Relaxed structures from a DFT study of Ir(acac)2 adsorbed on Ir(111)

They can include metastable forms and reference structures, such as a clean host or a free molecule. Learned potentials proposed many of the starting structures, and made any amorphous part.

A slab (C10H14Ir151O4), relaxed in rev-vdW-DF2 with the first 100 atoms held:
179
Lattice="13.643 0 0 -6.8215 11.8152 0 0 0 27.5" pbc="T T F"
Ir 1.364 0.788 6
Ir 4.093 0.788 6
Ir 6.821 0.788 6
Ir 9.55 0.788 6
Ir 12.279 0.788 6
Ir 0 3.151 6
Ir 2.729 3.151 6
Ir 5.457 3.151 6
Ir 8.186 3.151 6
Ir 10.914 3.151 6
Ir -1.364 5.514 6
Ir 1.364 5.514 6
Ir 4.093 5.514 6
Ir 6.822 5.514 6
Ir 9.55 5.514 6
Ir -2.729 7.877 6
Ir 0 7.877 6
Ir 2.729 7.877 6
Ir 5.457 7.877 6
Ir 8.186 7.877 6
Ir -4.093 10.24 6
Ir -1.364 10.24 6
Ir 1.364 10.24 6
Ir 4.093 10.24 6
Ir 6.822 10.24 6
Ir 0 0 8.228
Ir 2.729 0 8.228
Ir 5.457 0 8.228
Ir 8.186 0 8.228
Ir 10.914 0 8.228
Ir -1.364 2.363 8.228
Ir 1.364 2.363 8.228
Ir 4.093 2.363 8.228
Ir 6.822 2.363 8.228
Ir 9.55 2.363 8.228
Ir -2.729 4.726 8.228
Ir 0 4.726 8.228
Ir 2.729 4.726 8.228
Ir 5.457 4.726 8.228
Ir 8.186 4.726 8.228
Ir -4.093 7.089 8.228
Ir -1.364 7.089 8.228
Ir 1.364 7.089 8.228
Ir 4.093 7.089 8.228
Ir 6.821 7.089 8.228
Ir -5.457 9.452 8.228
Ir -2.729 9.452 8.228
Ir 0 9.452 8.228
Ir 2.729 9.452 8.228
Ir 5.457 9.452 8.228
Ir 0 1.575 10.456
Ir 2.729 1.575 10.456
Ir 5.457 1.575 10.456
Ir 8.186 1.575 10.456
Ir 10.914 1.575 10.456
Ir -1.364 3.938 10.456
Ir 1.364 3.938 10.456
Ir 4.093 3.938 10.456
Ir 6.822 3.938 10.456
Ir 9.55 3.938 10.456
Ir -2.729 6.301 10.456
Ir 0 6.301 10.456
Ir 2.729 6.301 10.456
Ir 5.457 6.301 10.456
Ir 8.186 6.301 10.456
Ir -4.093 8.665 10.456
Ir -1.364 8.665 10.456
Ir 1.364 8.665 10.456
Ir 4.093 8.665 10.456
Ir 6.821 8.665 10.456
Ir -5.457 11.027 10.456
Ir -2.729 11.027 10.456
Ir 0 11.027 10.456
Ir 2.729 11.027 10.456
Ir 5.457 11.027 10.456
Ir 1.364 0.788 12.684
Ir 4.093 0.788 12.684
Ir 6.821 0.788 12.684
Ir 9.55 0.788 12.684
Ir 12.279 0.788 12.684
Ir 0 3.151 12.684
Ir 2.729 3.151 12.684
Ir 5.457 3.151 12.684
Ir 8.186 3.151 12.684
Ir 10.914 3.151 12.684
Ir -1.364 5.514 12.684
Ir 1.364 5.514 12.684
Ir 4.093 5.514 12.684
Ir 6.822 5.514 12.684
Ir 9.55 5.514 12.684
Ir -2.729 7.877 12.684
Ir 0 7.877 12.684
Ir 2.729 7.877 12.684
Ir 5.457 7.877 12.684
Ir 8.186 7.877 12.684
Ir -4.093 10.24 12.684
Ir -1.364 10.24 12.684
Ir 1.364 10.24 12.684
Ir 4.093 10.24 12.684
Ir 6.822 10.24 12.684
Ir 5.46 0.001 14.894
Ir -1.365 2.364 14.889
Ir 1.366 2.362 14.898
Ir 4.097 2.364 14.894
Ir 6.829 2.367 14.897
Ir 9.549 2.372 14.912
Ir 0.002 4.727 14.897
Ir 2.733 4.726 14.894
Ir 5.466 4.728 14.9
Ir 10.903 4.722 14.921
Ir -1.367 7.086 14.903
Ir 1.368 7.089 14.894
Ir 4.104 7.089 14.898
Ir 9.536 7.078 14.922
Ir -2.731 9.449 14.903
Ir 5.467 9.444 14.914
Ir 8.179 9.44 14.922
Ir -0.001 9.45 14.892
Ir 2.729 9.451 14.893
Ir -6.818 11.81 14.889
Ir -4.089 11.814 14.897
Ir 1.364 11.813 14.892
Ir 4.09 11.812 14.888
Ir 8.204 4.737 14.97
Ir 6.841 7.096 14.968
Ir 8.172 1.544 17.065
Ir 0.005 1.576 17.082
Ir 2.733 1.579 17.082
Ir 5.45 1.57 17.083
Ir 10.932 1.55 17.065
Ir -1.334 3.929 17.065
Ir 1.369 3.939 17.081
Ir 4.085 3.932 17.088
Ir 6.785 3.919 17.082
Ir -2.701 6.317 17.078
Ir 0.006 6.304 17.081
Ir 2.722 6.298 17.083
Ir 5.423 6.276 17.081
Ir -4.067 8.68 17.079
Ir -1.359 8.668 17.088
Ir 1.359 8.664 17.081
Ir 4.061 8.665 17.063
Ir -2.722 11.03 17.082
Ir -0.003 11.022 17.081
Ir 2.726 11.025 17.081
Ir -5.448 11.058 17.066
Ir 5.445 11.056 17.064
Ir 9.573 3.902 17.222
Ir 8.18 6.299 17.223
Ir 6.801 8.705 17.222
H 10.329 2.623 19.547
C 9.784 3.571 19.468
C 6.621 9.042 19.468
H 6.072 9.987 19.55
H 8.355 1.279 19.737
H 3.921 8.945 19.736
H -1.166 3.639 19.775
Ir 8.208 6.309 19.84
H -5.62 11.342 19.777
C 8.402 3.436 19.891
C 10.595 4.698 19.895
C 5.814 7.912 19.894
C 8.003 9.182 19.892
O 8.802 8.201 20.05
O 7.607 4.418 20.053
O 10.144 5.88 20.053
O 6.27 6.733 20.055
H 6.803 2.045 20.229
H -1.038 5.377 20.223
H 3.812 7.22 20.237
H -4.048 10.586 20.215
C 7.894 2.094 20.318
C -1.636 4.464 20.333
C 4.398 8.142 20.321
C -5.137 10.522 20.33
H 8.175 1.95 21.378
H -1.659 4.18 21.402
H 4.414 8.463 21.379
H -5.389 10.64 21.401

A slab (C10H14Ir151O4), relaxed in rev-vdW-DF2 with the first 100 atoms held:
179
Lattice="13.643 0 0 -6.8215 11.8152 0 0 0 27.5" pbc="T T F"
Ir 1.364 0.788 6
Ir 4.093 0.788 6
Ir 6.821 0.788 6
Ir 9.55 0.788 6
Ir 12.279 0.788 6
Ir 0 3.151 6
Ir 2.729 3.151 6
Ir 5.457 3.151 6
Ir 8.186 3.151 6
Ir 10.914 3.151 6
Ir -1.364 5.514 6
Ir 1.364 5.514 6
Ir 4.093 5.514 6
Ir 6.822 5.514 6
Ir 9.55 5.514 6
Ir -2.729 7.877 6
Ir 0 7.877 6
Ir 2.729 7.877 6
Ir 5.457 7.877 6
Ir 8.186 7.877 6
Ir -4.093 10.24 6
Ir -1.364 10.24 6
Ir 1.364 10.24 6
Ir 4.093 10.24 6
Ir 6.822 10.24 6
Ir 0 0 8.228
Ir 2.729 0 8.228
Ir 5.457 0 8.228
Ir 8.186 0 8.228
Ir 10.914 0 8.228
Ir -1.364 2.363 8.228
Ir 1.364 2.363 8.228
Ir 4.093 2.363 8.228
Ir 6.822 2.363 8.228
Ir 9.55 2.363 8.228
Ir -2.729 4.726 8.228
Ir 0 4.726 8.228
Ir 2.729 4.726 8.228
Ir 5.457 4.726 8.228
Ir 8.186 4.726 8.228
Ir -4.093 7.089 8.228
Ir -1.364 7.089 8.228
Ir 1.364 7.089 8.228
Ir 4.093 7.089 8.228
Ir 6.821 7.089 8.228
Ir -5.457 9.452 8.228
Ir -2.729 9.452 8.228
Ir 0 9.452 8.228
Ir 2.729 9.452 8.228
Ir 5.457 9.452 8.228
Ir 0 1.575 10.456
Ir 2.729 1.575 10.456
Ir 5.457 1.575 10.456
Ir 8.186 1.575 10.456
Ir 10.914 1.575 10.456
Ir -1.364 3.938 10.456
Ir 1.364 3.938 10.456
Ir 4.093 3.938 10.456
Ir 6.822 3.938 10.456
Ir 9.55 3.938 10.456
Ir -2.729 6.301 10.456
Ir 0 6.301 10.456
Ir 2.729 6.301 10.456
Ir 5.457 6.301 10.456
Ir 8.186 6.301 10.456
Ir -4.093 8.665 10.456
Ir -1.364 8.665 10.456
Ir 1.364 8.665 10.456
Ir 4.093 8.665 10.456
Ir 6.821 8.665 10.456
Ir -5.457 11.027 10.456
Ir -2.729 11.027 10.456
Ir 0 11.027 10.456
Ir 2.729 11.027 10.456
Ir 5.457 11.027 10.456
Ir 1.364 0.788 12.684
Ir 4.093 0.788 12.684
Ir 6.821 0.788 12.684
Ir 9.55 0.788 12.684
Ir 12.279 0.788 12.684
Ir 0 3.151 12.684
Ir 2.729 3.151 12.684
Ir 5.457 3.151 12.684
Ir 8.186 3.151 12.684
Ir 10.914 3.151 12.684
Ir -1.364 5.514 12.684
Ir 1.364 5.514 12.684
Ir 4.093 5.514 12.684
Ir 6.822 5.514 12.684
Ir 9.55 5.514 12.684
Ir -2.729 7.877 12.684
Ir 0 7.877 12.684
Ir 2.729 7.877 12.684
Ir 5.457 7.877 12.684
Ir 8.186 7.877 12.684
Ir -4.093 10.24 12.684
Ir -1.364 10.24 12.684
Ir 1.364 10.24 12.684
Ir 4.093 10.24 12.684
Ir 6.822 10.24 12.684
Ir 0.002 0.012 14.924
Ir 2.727 0.004 14.887
Ir 10.914 0.004 14.899
Ir -1.343 2.354 14.93
Ir 1.369 2.354 14.937
Ir 4.09 2.366 14.897
Ir 6.823 2.358 14.897
Ir 9.561 2.364 14.895
Ir -2.722 4.722 14.896
Ir 0.002 4.72 14.895
Ir 2.728 4.727 14.9
Ir 5.461 4.728 14.894
Ir 8.193 4.725 14.893
Ir -4.089 7.084 14.893
Ir -1.362 7.089 14.899
Ir 1.362 7.091 14.903
Ir 4.093 7.09 14.899
Ir 6.822 7.084 14.896
Ir -2.722 9.461 14.911
Ir 0.003 9.467 14.926
Ir 2.726 9.455 14.903
Ir 5.456 9.45 14.9
Ir 8.186 9.45 14.895
Ir -1.359 11.806 14.925
Ir 1.353 11.805 14.929
Ir 2.76 1.557 17.087
Ir 5.482 1.63 17.059
Ir 8.21 1.598 17.07
Ir 10.909 1.571 17.09
Ir -1.368 3.949 17.086
Ir 9.554 3.944 17.084
Ir 1.374 3.966 17.081
Ir 4.099 3.956 17.077
Ir 6.831 3.955 17.08
Ir -2.728 6.295 17.086
Ir 0 6.302 17.089
Ir 2.728 6.308 17.089
Ir 5.457 6.3 17.084
Ir 8.187 6.301 17.084
Ir -4.099 8.645 17.078
Ir -1.373 8.643 17.076
Ir 6.817 8.646 17.08
Ir 1.373 8.658 17.089
Ir 4.091 8.66 17.088
Ir -5.475 10.974 17.059
Ir -2.777 11.022 17.092
Ir 2.735 11.022 17.093
Ir 5.426 11.012 17.075
Ir 0.018 1.579 17.235
Ir -0.024 11.03 17.236
C 0.285 1.55 19.502
C -0.262 11.129 19.5
Ir 3.425 0.446 19.555
C 0.492 0.144 19.803
C 6.362 0.724 19.802
O 5.228 1.319 19.809
H -0.717 1.896 19.777
H 0.74 10.779 19.776
O -5.19 11.37 19.795
H 8.466 1.204 19.864
C 1.318 2.5 19.901
C -1.299 10.189 19.898
H 5.213 11.473 19.89
O 2.564 2.228 19.98
H -0.037 4.175 20.013
H 0.039 8.5 20.003
O -2.544 10.47 19.968
H 7.358 2.598 20.131
H 6.329 10.077 20.109
C 7.516 1.528 20.315
H 1.694 4.577 20.291
H -1.697 8.113 20.271
C 6.17 11.142 20.319
C -0.903 8.851 20.445
C 0.907 3.83 20.456
H 7.58 1.362 21.407
H 6.127 11.282 21.415
H 0.762 3.712 21.546
H -0.762 8.96 21.536

A slab (C10H14Ir151O4), relaxed in rev-vdW-DF2 with the first 100 atoms held:
179
Lattice="13.643 0 0 -6.8215 11.8152 0 0 0 27.5" pbc="T T F"
Ir 1.364 0.788 6
Ir 4.093 0.788 6
Ir 6.821 0.788 6
Ir 9.55 0.788 6
Ir 12.279 0.788 6
Ir 0 3.151 6
Ir 2.729 3.151 6
Ir 5.457 3.151 6
Ir 8.186 3.151 6
Ir 10.914 3.151 6
Ir -1.364 5.514 6
Ir 1.364 5.514 6
Ir 4.093 5.514 6
Ir 6.822 5.514 6
Ir 9.55 5.514 6
Ir -2.729 7.877 6
Ir 0 7.877 6
Ir 2.729 7.877 6
Ir 5.457 7.877 6
Ir 8.186 7.877 6
Ir -4.093 10.24 6
Ir -1.364 10.24 6
Ir 1.364 10.24 6
Ir 4.093 10.24 6
Ir 6.822 10.24 6
Ir 0 0 8.228
Ir 2.729 0 8.228
Ir 5.457 0 8.228
Ir 8.186 0 8.228
Ir 10.914 0 8.228
Ir -1.364 2.363 8.228
Ir 1.364 2.363 8.228
Ir 4.093 2.363 8.228
Ir 6.822 2.363 8.228
Ir 9.55 2.363 8.228
Ir -2.729 4.726 8.228
Ir 0 4.726 8.228
Ir 2.729 4.726 8.228
Ir 5.457 4.726 8.228
Ir 8.186 4.726 8.228
Ir -4.093 7.089 8.228
Ir -1.364 7.089 8.228
Ir 1.364 7.089 8.228
Ir 4.093 7.089 8.228
Ir 6.821 7.089 8.228
Ir -5.457 9.452 8.228
Ir -2.729 9.452 8.228
Ir 0 9.452 8.228
Ir 2.729 9.452 8.228
Ir 5.457 9.452 8.228
Ir 0 1.575 10.456
Ir 2.729 1.575 10.456
Ir 5.457 1.575 10.456
Ir 8.186 1.575 10.456
Ir 10.914 1.575 10.456
Ir -1.364 3.938 10.456
Ir 1.364 3.938 10.456
Ir 4.093 3.938 10.456
Ir 6.822 3.938 10.456
Ir 9.55 3.938 10.456
Ir -2.729 6.301 10.456
Ir 0 6.301 10.456
Ir 2.729 6.301 10.456
Ir 5.457 6.301 10.456
Ir 8.186 6.301 10.456
Ir -4.093 8.665 10.456
Ir -1.364 8.665 10.456
Ir 1.364 8.665 10.456
Ir 4.093 8.665 10.456
Ir 6.821 8.665 10.456
Ir -5.457 11.027 10.456
Ir -2.729 11.027 10.456
Ir 0 11.027 10.456
Ir 2.729 11.027 10.456
Ir 5.457 11.027 10.456
Ir 1.364 0.788 12.684
Ir 4.093 0.788 12.684
Ir 6.821 0.788 12.684
Ir 9.55 0.788 12.684
Ir 12.279 0.788 12.684
Ir 0 3.151 12.684
Ir 2.729 3.151 12.684
Ir 5.457 3.151 12.684
Ir 8.186 3.151 12.684
Ir 10.914 3.151 12.684
Ir -1.364 5.514 12.684
Ir 1.364 5.514 12.684
Ir 4.093 5.514 12.684
Ir 6.822 5.514 12.684
Ir 9.55 5.514 12.684
Ir -2.729 7.877 12.684
Ir 0 7.877 12.684
Ir 2.729 7.877 12.684
Ir 5.457 7.877 12.684
Ir 8.186 7.877 12.684
Ir -4.093 10.24 12.684
Ir -1.364 10.24 12.684
Ir 1.364 10.24 12.684
Ir 4.093 10.24 12.684
Ir 6.822 10.24 12.684
Ir 2.731 -0.001 14.89
Ir 8.185 0.02 14.928
Ir 10.911 0.013 14.924
Ir 13.637 0.003 14.892
Ir 1.367 2.366 14.898
Ir 4.096 2.375 14.907
Ir 6.812 2.358 14.949
Ir 12.261 2.358 14.91
Ir 0.006 4.729 14.889
Ir 2.749 4.721 14.907
Ir 5.457 4.723 14.902
Ir 8.176 4.714 14.93
Ir 10.883 4.703 14.944
Ir -1.359 7.083 14.889
Ir 1.375 7.089 14.892
Ir 4.094 7.089 14.895
Ir 6.821 7.087 14.9
Ir 9.549 7.079 14.889
Ir -2.729 9.444 14.888
Ir 0.003 9.452 14.895
Ir 2.729 9.46 14.902
Ir 5.453 9.455 14.896
Ir 8.185 9.451 14.894
Ir -1.362 11.814 14.897
Ir 9.537 2.359 14.955
Ir -1.28 3.974 17.047
Ir 5.37 1.499 17.137
Ir 0.012 1.568 17.074
Ir 2.673 1.568 17.057
Ir 1.385 3.94 17.078
Ir 6.813 3.976 17.088
Ir -2.71 6.346 17.072
Ir 0.022 6.316 17.074
Ir 2.735 6.303 17.082
Ir 5.455 6.346 17.078
Ir 8.193 6.334 17.074
Ir -4.094 8.662 17.082
Ir -1.359 8.662 17.082
Ir 1.372 8.657 17.087
Ir 4.089 8.673 17.087
Ir 6.827 8.67 17.086
Ir -5.465 11.018 17.079
Ir -2.744 10.981 17.057
Ir -0.004 10.995 17.076
Ir 2.723 11.011 17.084
Ir 5.471 11.018 17.076
Ir 8.133 1.557 17.18
Ir 10.924 1.556 17.195
Ir 4.148 3.962 17.225
Ir 9.647 3.996 17.26
O 6.402 3.659 19.133
H 3.555 1.833 19.246
C 4.656 1.943 19.164
C 4.979 3.415 19.168
C 10.994 2.142 19.298
C 10.419 3.527 19.293
O 9.081 3.729 19.403
H 12.069 2.186 19.514
Ir 7.78 2.245 19.656
H -1.373 4.567 19.774
H -3.221 11.353 19.79
C 5.276 0.887 19.945
H -2.848 5.573 19.889
C 10.384 1.034 20.01
H 5.376 11.678 19.979
C -2.436 4.569 20.056
H 4.596 5.295 20.163
O 6.511 0.847 20.254
O 9.146 0.942 20.293
H 3.279 4.101 20.315
C 4.37 4.228 20.295
H 3.909 10.794 20.518
C -2.395 11.59 20.479
C 4.438 11.755 20.546
H -1.79 10.694 20.658
H 11.127 4.322 21.132
H 4.791 3.893 21.262
H 3.98 0.104 21.434
H 11.502 0.171 21.598

A slab (C10H14Ir151O4), relaxed in rev-vdW-DF2 with the first 100 atoms held:
179
Lattice="13.643 0 0 -6.8215 11.8152 0 0 0 27.5" pbc="T T F"
Ir 1.364 0.788 6
Ir 4.093 0.788 6
Ir 6.821 0.788 6
Ir 9.55 0.788 6
Ir 12.279 0.788 6
Ir 0 3.151 6
Ir 2.729 3.151 6
Ir 5.457 3.151 6
Ir 8.186 3.151 6
Ir 10.914 3.151 6
Ir -1.364 5.514 6
Ir 1.364 5.514 6
Ir 4.093 5.514 6
Ir 6.822 5.514 6
Ir 9.55 5.514 6
Ir -2.729 7.877 6
Ir 0 7.877 6
Ir 2.729 7.877 6
Ir 5.457 7.877 6
Ir 8.186 7.877 6
Ir -4.093 10.24 6
Ir -1.364 10.24 6
Ir 1.364 10.24 6
Ir 4.093 10.24 6
Ir 6.822 10.24 6
Ir 0 0 8.228
Ir 2.729 0 8.228
Ir 5.457 0 8.228
Ir 8.186 0 8.228
Ir 10.914 0 8.228
Ir -1.364 2.363 8.228
Ir 1.364 2.363 8.228
Ir 4.093 2.363 8.228
Ir 6.822 2.363 8.228
Ir 9.55 2.363 8.228
Ir -2.729 4.726 8.228
Ir 0 4.726 8.228
Ir 2.729 4.726 8.228
Ir 5.457 4.726 8.228
Ir 8.186 4.726 8.228
Ir -4.093 7.089 8.228
Ir -1.364 7.089 8.228
Ir 1.364 7.089 8.228
Ir 4.093 7.089 8.228
Ir 6.821 7.089 8.228
Ir -5.457 9.452 8.228
Ir -2.729 9.452 8.228
Ir 0 9.452 8.228
Ir 2.729 9.452 8.228
Ir 5.457 9.452 8.228
Ir 0 1.575 10.456
Ir 2.729 1.575 10.456
Ir 5.457 1.575 10.456
Ir 8.186 1.575 10.456
Ir 10.914 1.575 10.456
Ir -1.364 3.938 10.456
Ir 1.364 3.938 10.456
Ir 4.093 3.938 10.456
Ir 6.822 3.938 10.456
Ir 9.55 3.938 10.456
Ir -2.729 6.301 10.456
Ir 0 6.301 10.456
Ir 2.729 6.301 10.456
Ir 5.457 6.301 10.456
Ir 8.186 6.301 10.456
Ir -4.093 8.665 10.456
Ir -1.364 8.665 10.456
Ir 1.364 8.665 10.456
Ir 4.093 8.665 10.456
Ir 6.821 8.665 10.456
Ir -5.457 11.027 10.456
Ir -2.729 11.027 10.456
Ir 0 11.027 10.456
Ir 2.729 11.027 10.456
Ir 5.457 11.027 10.456
Ir 1.364 0.788 12.684
Ir 4.093 0.788 12.684
Ir 6.821 0.788 12.684
Ir 9.55 0.788 12.684
Ir 12.279 0.788 12.684
Ir 0 3.151 12.684
Ir 2.729 3.151 12.684
Ir 5.457 3.151 12.684
Ir 8.186 3.151 12.684
Ir 10.914 3.151 12.684
Ir -1.364 5.514 12.684
Ir 1.364 5.514 12.684
Ir 4.093 5.514 12.684
Ir 6.822 5.514 12.684
Ir 9.55 5.514 12.684
Ir -2.729 7.877 12.684
Ir 0 7.877 12.684
Ir 2.729 7.877 12.684
Ir 5.457 7.877 12.684
Ir 8.186 7.877 12.684
Ir -4.093 10.24 12.684
Ir -1.364 10.24 12.684
Ir 1.364 10.24 12.684
Ir 4.093 10.24 12.684
Ir 6.822 10.24 12.684
Ir 2.74 0.003 14.893
Ir 10.913 0.001 14.898
Ir -1.361 2.364 14.891
Ir 1.372 2.364 14.892
Ir 4.101 2.362 14.895
Ir 6.824 2.358 14.895
Ir 9.549 2.361 14.899
Ir -2.729 4.726 14.896
Ir 0.001 4.724 14.898
Ir 2.732 4.729 14.899
Ir 5.458 4.731 14.899
Ir 8.181 4.728 14.901
Ir -1.363 7.087 14.893
Ir 1.364 7.094 14.901
Ir 4.094 7.107 14.92
Ir 6.822 7.106 14.924
Ir 9.546 7.092 14.896
Ir 2.722 9.448 14.898
Ir 5.462 9.443 14.928
Ir 8.176 9.446 14.919
Ir -2.727 9.458 14.899
Ir 0.015 9.45 14.934
Ir -1.341 11.805 14.93
Ir 1.369 11.802 14.932
Ir 6.821 11.81 14.899
Ir 0.009 1.595 17.078
Ir 2.733 1.586 17.082
Ir 5.451 1.591 17.084
Ir 8.194 1.606 17.078
Ir 10.92 1.597 17.077
Ir -1.367 3.936 17.083
Ir 1.365 3.938 17.083
Ir 4.092 3.94 17.088
Ir 6.822 3.941 17.088
Ir 9.548 3.944 17.086
Ir -2.738 6.295 17.08
Ir -0.01 6.272 17.069
Ir 2.725 6.291 17.08
Ir 5.448 6.282 17.074
Ir 8.195 6.295 17.082
Ir -4.091 8.662 17.083
Ir -1.425 8.652 17.061
Ir 4.053 8.656 17.108
Ir -2.735 11.032 17.087
Ir 2.771 11.015 17.087
Ir -5.432 11.057 17.067
Ir 5.481 11.079 17.061
Ir 1.285 8.638 17.195
Ir 6.816 8.676 17.231
Ir 0.024 11.05 17.212
C 0.822 9.052 19.315
C 0.406 10.512 19.321
C 6.839 8.878 19.475
Ir 3.664 9.762 19.539
H -1.226 8.335 19.573
H 7.874 8.598 19.703
O 2.053 8.687 19.75
H -0.612 10.641 19.716
H 0.037 7.095 19.832
C 6.566 10.273 19.824
O 5.406 10.801 19.833
C 5.892 7.866 19.907
H -5.002 10.87 19.878
O 2.57 11.44 19.92
C 1.292 11.522 19.861
H 7.349 6.279 19.969
O 4.635 8.057 20
C -0.213 8.155 19.976
H 6.512 1.128 20.147
H 0.637 0.367 20.228
H 8.169 1.811 20.276
H 5.657 5.767 20.295
C 6.399 6.562 20.443
C -5.961 11.117 20.357
C 7.536 0.939 20.492
H -0.225 8.379 21.059
H -5.865 10.901 21.438
H 6.571 6.686 21.528
H 7.528 0.788 21.587
